Relaxed surfaces of Ga4Al2O9 (C2/m)

Miller indices refer to the conventional cell with roughly a = 12.1 Å, b = 9.0 Å, c = 5.8 Å, beta = 104.2°. A slab's termination, or an adsorbate's site, needn't be the most stable one. Unless it was free, the lattice is the bulk crystal's, which may come from another functional.

A (100) slab with H added as an adsorbate (Al8Ga16HO36), relaxed in r2SCAN with the first 39 atoms held:
61
Lattice="5.7511 0 0 0 8.9543 0 0 0 23.9203" pbc="T T F"
O 0.22 0 5.824
O 2.642 0 5.803
O 0.209 2.919 5.777
O 2.657 2.919 5.762
O 0.209 6.036 5.777
O 2.657 6.035 5.762
Ga 1.437 4.477 6.016
Al 1.435 1.469 6.061
Al 1.435 7.486 6.061
Ga 4.306 2.953 6.622
Ga 4.306 6.002 6.622
Ga 4.302 0 6.658
O 4.295 4.477 7.664
O 4.291 1.49 7.76
O 4.291 7.464 7.76
O 1.455 1.485 7.865
O 1.458 4.477 7.907
O 1.455 7.469 7.865
Ga 1.414 0 8.93
Ga 1.433 2.967 8.931
Ga 1.433 5.988 8.931
Al 4.364 1.48 9.63
Ga 4.39 4.477 9.595
Al 4.364 7.474 9.63
O 5.56 2.933 9.75
O 5.56 6.022 9.75
O 3.059 0 9.796
O 5.537 0 9.755
O 3.043 2.945 9.837
O 3.043 6.009 9.837
O 4.183 1.532 11.584
O 4.167 4.477 11.624
O 4.183 7.422 11.584
O 1.666 1.545 11.671
O 1.689 4.477 11.665
O 1.666 7.41 11.671
Ga 2.837 0 11.825
Al 2.863 2.997 11.79
Al 2.863 5.957 11.79
Ga 0.044 1.501 12.507
Ga 0.061 4.486 12.478
Ga 0.037 7.475 12.509
O 0.022 0.007 13.591
O 0.049 3.003 13.553
O 2.973 2.987 13.641
O 2.925 5.946 13.643
O 5.736 5.976 13.573
O 2.946 8.937 13.787
Ga 2.734 7.393 14.746
Ga 3.003 1.542 14.802
Ga 2.972 4.458 14.757
Al 0.1 3.029 15.359
Al 0.06 5.846 15.362
Ga 0.16 0.156 15.539
O 4.623 4.438 15.629
O 1.303 4.479 15.597
O 4.616 1.645 15.698
O 1.37 1.666 15.672
O 1.144 7.331 15.693
O 4.311 7.105 15.826
H 4.133 7.206 16.772

A (100) slab with H added as an adsorbate (Al8Ga16HO36, net moment 1 μB), relaxed in r2SCAN with the first 39 atoms held:
61
Lattice="5.7511 0 0 0 8.9543 0 0 0 23.9203" pbc="T T F"
O 0.22 0 5.824
O 2.642 0 5.803
O 0.209 2.919 5.777
O 2.657 2.919 5.762
O 0.209 6.036 5.777
O 2.657 6.035 5.762
Ga 1.437 4.477 6.016
Al 1.435 1.469 6.061
Al 1.435 7.486 6.061
Ga 4.306 2.953 6.622
Ga 4.306 6.002 6.622
Ga 4.302 0 6.658
O 4.295 4.477 7.664
O 4.291 1.49 7.76
O 4.291 7.464 7.76
O 1.455 1.485 7.865
O 1.458 4.477 7.907
O 1.455 7.469 7.865
Ga 1.414 0 8.93
Ga 1.433 2.967 8.931
Ga 1.433 5.988 8.931
Al 4.364 1.48 9.63
Ga 4.39 4.477 9.595
Al 4.364 7.474 9.63
O 5.56 2.933 9.75
O 5.56 6.022 9.75
O 3.059 0 9.796
O 5.537 0 9.755
O 3.043 2.945 9.837
O 3.043 6.009 9.837
O 4.183 1.532 11.584
O 4.167 4.477 11.624
O 4.183 7.422 11.584
O 1.666 1.545 11.671
O 1.689 4.477 11.665
O 1.666 7.41 11.671
Ga 2.837 0 11.825
Al 2.863 2.997 11.79
Al 2.863 5.957 11.79
Ga 0.045 1.493 12.517
Ga 0.061 4.49 12.469
Ga 0.037 7.486 12.528
O 0.053 3.007 13.531
O 0.026 0.014 13.612
O 2.964 2.992 13.629
O 2.927 5.941 13.637
O 5.733 5.972 13.557
O 2.947 8.93 13.797
Ga 2.729 7.377 14.744
Ga 2.997 1.55 14.78
Ga 2.968 4.456 14.756
Al 0.094 3.04 15.332
Al 0.043 5.851 15.35
Ga 0.151 0.19 15.618
O 1.37 1.683 15.647
O 4.625 4.427 15.592
O 1.298 4.479 15.58
O 4.594 1.703 15.661
O 1.147 7.301 15.658
O 4.249 6.979 15.828
H 4.339 7.509 16.636
